Relaxed surfaces of Zr3Zn3N (Fd-3m)

Miller indices refer to the conventional cell with roughly a = 12.0 Å. A slab's termination, or an adsorbate's site, needn't be the most stable one. Unless it was free, the lattice is the bulk crystal's, which may come from another functional.

A (111) slab (8 N, 24 Zn and 24 Zr atoms), relaxed in PBEsol with the first 21 atoms held:
56
Lattice="8.474 0 0 -4.237 7.3387 0 0 0 27.2318" pbc="T T F"
Zr 4.767 0.306 11.948
Zr 7.944 0.306 11.948
Zr 6.355 3.058 11.948
N 0 2.446 12.381
N 4.237 2.446 12.381
Zn -2.118 6.116 12.381
N 2.118 6.116 12.381
Zr 2.118 1.835 12.813
Zr 0.53 4.587 12.813
Zr 3.707 4.587 12.813
Zn -2.118 4.542 14.419
Zn -3.481 6.902 14.419
Zn -0.756 6.902 14.419
Zr -0.53 2.14 14.543
Zr 4.767 2.14 14.543
Zr 2.118 6.727 14.543
Zn 2.118 3.669 15.036
Zn 2.118 1.223 15.84
N 6.355 1.223 15.84
Zn 0 4.892 15.84
Zn 4.237 4.892 15.84
Zn -0.747 2.015 7.598
Zn 4.984 2.015 7.598
Zn 2.118 6.978 7.598
Zr 2.118 1.802 7.691
Zr 0.502 4.603 7.691
Zr 3.735 4.603 7.691
Zn -2.118 6.116 8.106
N 2.118 3.669 8.832
Zn -2.118 3.704 8.944
Zn -4.207 7.321 8.944
Zn -0.03 7.321 8.944
Zn 6.355 1.223 9.78
Zr 0.563 2.771 10.198
Zr 3.674 2.771 10.198
Zr 2.118 5.465 10.198
Zn 2.118 0.372 10.37
Zn -0.737 5.318 10.37
Zn 4.974 5.318 10.37
Zn -2.118 6.116 16.677
Zr 4.758 0.301 17.11
Zr 7.953 0.301 17.11
Zr 6.355 3.068 17.11
Zn 0.764 2.887 17.321
Zn 3.473 2.887 17.321
Zn 2.118 5.234 17.321
Zr 2.118 0.582 18.86
Zr -0.555 5.213 18.86
Zr 4.792 5.213 18.86
N -2.118 3.691 19.348
N -4.218 7.328 19.348
N -0.019 7.328 19.348
Zn 2.118 3.669 19.537
Zr -0.576 2.114 19.647
Zr 4.813 2.114 19.647
Zr 2.118 6.781 19.647

A (111) slab (8 N, 24 Zn and 24 Zr atoms), relaxed in PBEsol with the first 21 atoms held:
56
Lattice="8.474 0 0 -4.237 7.3387 0 0 0 28.0342" pbc="T T F"
Zr 2.118 1.835 11.392
Zr 0.53 4.587 11.392
Zr 3.707 4.587 11.392
Zn -2.118 4.542 12.998
Zn -3.481 6.902 12.998
Zn -0.756 6.902 12.998
Zr -0.53 2.14 13.121
Zr 4.767 2.14 13.121
Zr 2.118 6.727 13.121
Zn 2.118 3.669 13.615
Zn 2.118 1.223 14.419
N 6.355 1.223 14.419
Zn 0 4.892 14.419
Zn 4.237 4.892 14.419
Zn -2.118 6.116 15.223
Zr 4.767 0.306 15.716
Zr 7.944 0.306 15.716
Zr 6.355 3.058 15.716
Zn 0.756 2.883 15.84
Zn 3.481 2.883 15.84
Zn 2.118 5.242 15.84
Zn 4.305 0.039 7.794
Zn 8.406 0.039 7.794
Zn 6.355 3.591 7.794
N 2.118 3.669 7.827
Zn 6.355 1.223 8.296
Zr 0.554 2.766 8.755
Zr 3.683 2.766 8.755
Zr 2.118 5.476 8.755
Zn 2.118 0.332 8.976
Zn -0.771 5.338 8.976
Zn 5.008 5.338 8.976
Zr 4.766 0.306 10.585
Zr 7.945 0.306 10.585
Zr 6.355 3.058 10.585
N 0.013 2.454 10.937
N 4.224 2.454 10.937
N 2.118 6.1 10.937
Zn -2.118 6.116 11.001
Zr 2.118 0.617 17.428
Zr -0.524 5.195 17.428
Zr 4.761 5.195 17.428
Zn 2.118 3.669 17.804
N -2.118 3.703 17.874
N -4.208 7.322 17.874
N -0.029 7.322 17.874
Zr -0.561 2.122 18.336
Zr 4.798 2.122 18.336
Zr 2.118 6.763 18.336
Zn 2.118 2.139 19.843
Zn 0.793 4.435 19.843
Zn 3.444 4.435 19.843
Zr -2.118 4.336 19.971
Zr -3.66 7.005 19.971
Zr -0.577 7.005 19.971
Zn 6.355 1.223 20.488

A (110) slab (12 N, 36 Zn and 36 Zr atoms), relaxed in PBEsol with the first 28 atoms held:
84
Lattice="8.474 0 0 0 11.984 0 0 0 26.3485" pbc="T T F"
Zn 0 0 11.737
Zn 4.237 0 11.737
Zr 6.355 2.247 11.737
Zn 0.756 2.461 11.737
Zn 3.481 2.461 11.737
Zr 2.118 5.243 11.737
N 0 5.992 11.737
N 4.237 5.992 11.737
Zr 6.355 6.741 11.737
Zn 4.993 9.523 11.737
Zn 7.718 9.523 11.737
Zr 2.118 9.737 11.737
Zn 2.118 0.535 13.099
Zn 6.355 11.449 13.099
Zr 4.767 4.494 13.326
Zr 7.944 4.494 13.326
Zr 0.53 7.49 13.326
Zr 3.707 7.49 13.326
Zn 2.118 2.996 13.855
N 6.355 2.996 13.855
N 2.118 8.988 13.855
Zn 6.355 8.988 13.855
Zr 4.767 1.498 14.385
Zr 7.944 1.498 14.385
Zr 0.53 10.486 14.385
Zr 3.707 10.486 14.385
Zn 2.118 5.457 14.612
Zn 6.355 6.527 14.612
Zr 2.118 0.681 7.488
Zn 0.789 3.566 7.541
Zn 3.448 3.566 7.541
Zn 5.026 8.418 7.541
Zn 7.685 8.418 7.541
Zr 6.355 11.303 7.488
N 0 0 7.628
N 4.237 0 7.628
Zr 6.355 3.81 7.615
Zr 2.118 8.173 7.615
Zn 0 5.992 7.688
Zn 4.237 5.992 7.688
Zn 2.118 5.474 8.882
Zn 6.355 6.51 8.882
Zr 4.77 1.526 9.004
Zr 7.941 1.526 9.004
Zr 0.533 10.458 9.004
Zr 3.704 10.458 9.004
Zn 2.118 2.971 9.638
N 6.355 3.002 9.618
N 2.118 8.982 9.618
Zn 6.355 9.013 9.638
Zr 4.786 4.483 10.191
Zr 7.924 4.483 10.191
Zr 0.549 7.5 10.191
Zr 3.687 7.5 10.191
Zn 2.118 0.501 10.336
Zn 6.355 11.483 10.336
N 0 0 15.985
N 4.237 0 15.985
Zr 2.118 0.708 16.011
Zn 0.747 3.525 15.955
Zn 3.49 3.525 15.955
Zr 6.355 3.816 15.968
Zn 0 5.992 15.954
Zn 4.237 5.992 15.954
Zr 2.118 8.168 15.968
Zn 4.984 8.459 15.955
Zn 7.727 8.459 15.955
Zr 6.355 11.276 16.011
Zn 2.118 5.477 17.436
Zn 6.355 6.507 17.436
Zr 4.832 1.523 17.567
Zr 7.879 1.523 17.567
Zr 0.595 10.461 17.567
Zr 3.642 10.461 17.567
Zn 2.118 2.987 18.097
Zn 6.355 8.997 18.097
N 6.355 3.074 18.196
N 2.118 8.91 18.196
Zr 4.663 4.423 18.412
Zr 8.048 4.423 18.412
Zr 0.426 7.561 18.412
Zr 3.811 7.561 18.412
Zn 2.118 0.642 18.762
Zn 6.355 11.342 18.762

A (100) slab (8 N, 24 Zn and 24 Zr atoms), relaxed in PBEsol with the first 21 atoms held:
56
Lattice="8.474 0 0 0 8.474 0 0 0 26.2347" pbc="T T F"
N 0 0 11.245
N 4.237 0 11.245
Zn 0 4.237 11.245
Zn 4.237 4.237 11.245
Zn 6.355 2.875 11.779
Zn 6.355 5.599 11.779
Zr 6.355 0 11.993
Zr 0.53 1.589 12.743
Zr 3.707 1.589 12.743
Zr 0.53 6.885 12.743
Zr 3.707 6.885 12.743
Zr 2.118 4.237 13.492
Zn 4.993 4.237 13.706
Zn 7.718 4.237 13.706
N 2.118 2.118 14.241
Zn 6.355 2.118 14.241
N 2.118 6.355 14.241
Zn 6.355 6.355 14.241
Zn 4.993 0 14.775
Zn 7.718 0 14.775
Zr 2.118 0 14.989
Zr 6.355 0 7.669
Zn 0.846 0 7.822
Zn 3.39 0 7.822
N 6.355 2.036 8.395
Zn 2.118 2.109 8.395
Zn 2.118 6.365 8.395
N 6.355 6.438 8.395
Zn 0.777 4.237 8.827
Zn 3.46 4.237 8.827
Zr 6.355 4.237 8.912
Zr 4.735 1.613 9.69
Zr 7.976 1.613 9.69
Zr 4.735 6.861 9.69
Zr 7.976 6.861 9.69
Zr 2.118 0 10.611
Zn 2.118 2.876 10.813
Zn 2.118 5.598 10.813
Zr 0.537 2.643 15.762
Zr 3.7 2.643 15.762
Zr 0.537 5.83 15.762
Zr 3.7 5.83 15.762
Zr 6.355 4.237 16.439
Zn 6.355 1.355 16.75
Zn 6.355 7.119 16.75
N 4.281 4.237 17.204
N 8.429 4.237 17.204
Zn 0.055 0 17.263
Zn 4.182 0 17.263
Zn 2.118 1.362 17.906
Zr 2.118 4.237 17.881
Zn 2.118 7.112 17.906
Zr 4.748 2.719 18.654
Zr 7.963 2.719 18.654
Zr 4.748 5.755 18.654
Zr 7.963 5.755 18.654

A (211) slab (20 N, 60 Zn and 60 Zr atoms), relaxed in PBEsol with the first 52 atoms held:
140
Lattice="8.474 0 0 0 20.7569 0 0 0 27.2311" pbc="T T F"
Zr 4.767 1.297 11.475
Zr 7.944 1.297 11.475
Zn 2.118 15.259 11.519
Zr 4.767 16.865 11.475
Zr 7.944 16.865 11.475
Zn 4.993 8.34 11.606
Zn 7.718 8.34 11.606
Zr 2.118 3.027 11.781
Zr 2.118 8.216 11.781
Zn 2.118 0 12.392
N 6.355 0 12.392
Zn 6.355 6.115 12.392
N 2.118 10.378 12.392
Zn 6.355 10.378 12.392
Zn 6.355 14.642 12.392
Zr 2.118 12.54 13.004
Zr 2.118 17.73 13.004
Zn 4.993 12.417 13.179
Zn 7.718 12.417 13.179
Zr 4.767 3.892 13.31
Zr 7.944 3.892 13.31
Zn 2.118 5.498 13.266
Zr 4.767 19.459 13.31
Zr 7.944 19.459 13.31
Zn 0 6.919 13.616
Zn 4.237 6.919 13.616
N 0 17.297 13.616
N 4.237 17.297 13.616
Zr 0.53 9.946 13.921
Zr 3.707 9.946 13.921
Zr 0.53 15.135 13.921
Zr 3.707 15.135 13.921
Zn 6.355 8.34 13.966
Zn 0.756 1.421 14.052
Zn 3.481 1.421 14.052
Zr 6.355 1.297 14.227
Zr 6.355 16.865 14.227
Zn 2.118 3.459 14.839
N 6.355 3.459 14.839
Zn 2.118 7.723 14.839
N 2.118 13.838 14.839
Zn 6.355 13.838 14.839
Zn 2.118 19.953 14.839
Zr 6.355 5.621 15.45
Zr 6.355 10.811 15.45
Zn 0.756 5.498 15.625
Zn 3.481 5.498 15.625
Zn 6.355 19.336 15.712
Zr 0.53 12.54 15.756
Zr 3.707 12.54 15.756
Zr 0.53 17.73 15.756
Zr 3.707 17.73 15.756
Zn 6.355 19.933 7.731
N 2.118 3.624 7.792
Zn 6.355 3.606 7.857
Zr 2.118 5.612 8.149
Zn 4.983 5.657 8.335
Zn 7.728 5.657 8.335
Zr 2.118 10.69 8.284
Zn 2.118 19.365 8.424
Zr 4.718 12.52 8.486
Zr 7.993 12.52 8.486
Zr 4.736 17.752 8.513
Zr 7.975 17.752 8.513
N 4.294 10.404 8.695
N 8.417 10.404 8.695
Zn 4.259 0.002 8.828
Zn 8.452 0.002 8.828
Zn 6.355 1.418 9.037
Zr 0.553 3.031 8.963
Zr 3.684 3.031 8.963
Zr 0.526 8.274 9.06
Zr 3.711 8.274 9.06
Zn 0.73 15.218 9.124
Zn 3.507 15.218 9.124
Zr 6.355 10.009 9.372
Zr 6.355 15.068 9.438
Zn 2.118 13.048 9.825
N 2.118 6.964 9.921
Zn 6.355 7.065 9.873
Zn 2.118 17.257 9.921
N 6.355 17.254 9.888
Zn 2.118 0.814 9.968
Zr 6.355 19.382 10.608
Zr 6.355 3.872 10.656
Zr 0.539 5.628 10.82
Zr 3.698 5.628 10.82
Zn 6.355 12.414 10.793
Zn 0.755 19.299 10.774
Zn 3.482 19.299 10.774
Zr 0.522 10.846 10.901
Zr 3.715 10.846 10.901
N 0.027 3.454 11.136
N 4.21 3.454 11.136
Zn 0.018 13.812 11.185
Zn 4.219 13.812 11.185
Zn 0.025 0.006 16.089
Zn 4.212 0.006 16.089
N 4.261 10.38 16.084
N 8.45 10.38 16.084
Zr 4.752 3.036 16.338
Zr 7.959 3.036 16.338
Zr 4.762 8.211 16.332
Zr 7.949 8.211 16.332
Zn 2.118 1.47 16.415
Zn 4.989 15.289 16.452
Zn 7.722 15.289 16.452
Zr 2.118 9.979 16.626
Zr 2.118 15.203 16.601
Zn 6.355 0.871 17.18
N 6.355 6.931 17.266
Zn 6.355 13.014 17.285
N 2.118 17.312 17.34
Zn 6.355 17.328 17.303
Zn 2.118 6.784 17.364
Zr 2.118 3.87 17.878
Zn 4.993 19.376 18.138
Zn 7.718 19.376 18.138
Zr 2.118 19.468 18.06
Zr 4.781 5.637 18.174
Zr 7.93 5.637 18.174
Zr 4.768 10.81 18.178
Zr 7.943 10.81 18.178
Zn 2.118 12.388 18.169
Zn 0.023 13.835 18.41
Zn 4.214 13.835 18.41
N 0.048 3.516 18.562
N 4.189 3.516 18.562
Zr 0.497 16.792 18.711
Zr 3.74 16.792 18.711
Zr 0.487 1.343 18.804
Zr 3.75 1.343 18.804
Zn 0.782 8.322 18.827
Zn 3.455 8.322 18.827
Zn 6.355 15.203 18.806
Zr 6.355 3.204 19.011
Zr 6.355 8.302 18.966
N 2.118 0.289 19.378
Zn 2.118 14.617 19.513
Zn 6.355 0.383 19.635

A (100) slab (16 N, 48 Zn and 48 Zr atoms), relaxed in PBEsol:
112
Lattice="11.984 0 0 0 11.984 0 0 0 26.984" pbc="T T F"
Zr 10.563 5.282 7.603
Zr 0.71 7.413 7.603
Zr 8.278 7.567 7.603
Zr 10.409 9.698 7.603
Zr 1.539 4.453 8.393
Zr 7.449 10.527 8.393
Zn 9.589 0.543 8.456
Zn 11.383 2.453 8.456
Zn 3.539 6.593 8.456
Zn 5.449 8.387 8.456
N 0.005 5.987 9.049
N 8.983 8.993 9.049
Zn 9.046 3.017 9.063
Zn 6.013 6.05 9.063
Zn 2.975 8.93 9.063
Zn 11.926 11.963 9.063
N 5.985 0.007 9.154
N 3.003 2.989 9.154
Zn 8.477 5.481 9.533
Zn 0.511 9.499 9.533
Zn 6.571 3.575 9.551
Zn 2.417 11.405 9.551
Zr 4.494 1.498 9.705
Zr 10.486 7.49 9.8
Zr 7.503 0.844 10.392
Zr 1.485 2.152 10.392
Zr 3.84 4.507 10.392
Zr 5.148 10.473 10.392
Zr 11.265 4.463 10.484
Zr 1.529 6.711 10.484
Zr 7.459 8.269 10.484
Zr 9.707 10.517 10.484
Zr 10.486 1.498 11.364
Zr 4.494 7.49 11.364
Zn 8.484 3.569 11.516
Zn 6.565 5.488 11.516
Zn 2.423 9.492 11.516
Zn 0.504 11.411 11.516
N 8.948 0.039 11.994
N 0.04 2.957 11.994
Zn 6.001 3.005 11.997
N 3.035 5.952 11.994
N 5.953 9.028 11.994
Zn 2.987 11.975 11.997
Zn 9.009 6.013 12.051
Zn 11.963 8.967 12.051
Zn 5.444 0.548 12.472
Zn 3.544 2.448 12.472
Zn 11.475 6.501 12.525
Zn 9.497 8.479 12.525
Zr 1.551 4.441 12.652
Zr 7.437 10.539 12.652
Zr 0.77 1.468 13.481
Zr 8.218 1.528 13.481
Zr 10.516 3.766 13.503
Zr 4.524 5.222 13.481
Zr 2.226 7.46 13.503
Zr 6.762 7.52 13.503
Zr 4.464 9.758 13.481
Zr 10.456 11.214 13.503
Zr 7.543 4.547 14.332
Zr 1.445 10.433 14.332
Zn 3.505 0.509 14.459
Zn 5.483 2.487 14.459
Zn 9.536 6.54 14.512
Zn 11.436 8.44 14.512
Zn 5.971 0.021 14.933
Zn 3.017 2.975 14.933
N 9.027 3.036 14.99
Zn 0.009 5.983 14.987
N 6.032 6.031 14.99
N 2.956 8.949 14.99
Zn 8.979 8.997 14.987
N 11.945 11.944 14.99
Zn 0.573 3.5 15.468
Zn 2.492 5.419 15.468
Zn 6.496 9.56 15.468
Zn 8.415 11.48 15.468
Zr 10.486 1.498 15.62
Zr 4.494 7.49 15.62
Zr 1.467 0.719 16.5
Zr 7.521 2.277 16.5
Zr 5.273 4.525 16.5
Zr 3.715 10.455 16.5
Zr 9.832 4.481 16.592
Zr 7.477 6.836 16.592
Zr 1.511 8.144 16.592
Zr 11.14 10.498 16.592
Zr 4.494 1.498 17.184
Zr 10.486 7.49 17.279
Zn 0.579 5.413 17.433
Zn 8.409 9.567 17.433
Zn 2.485 3.507 17.451
Zn 6.503 11.473 17.451
N 8.995 5.999 17.83
N 11.977 8.981 17.83
Zn 8.967 0.058 17.921
Zn 0.021 2.938 17.921
N 5.997 3.001 17.935
Zn 3.054 5.971 17.921
Zn 5.934 9.009 17.921
N 2.991 11.979 17.935
Zn 11.441 0.601 18.528
Zn 9.531 2.395 18.528
Zn 5.391 6.535 18.528
Zn 3.597 8.445 18.528
Zr 7.531 4.535 18.591
Zr 1.457 10.445 18.591
Zr 2.286 1.421 19.381
Zr 6.702 1.575 19.381
Zr 4.571 3.706 19.381
Zr 4.417 11.274 19.381
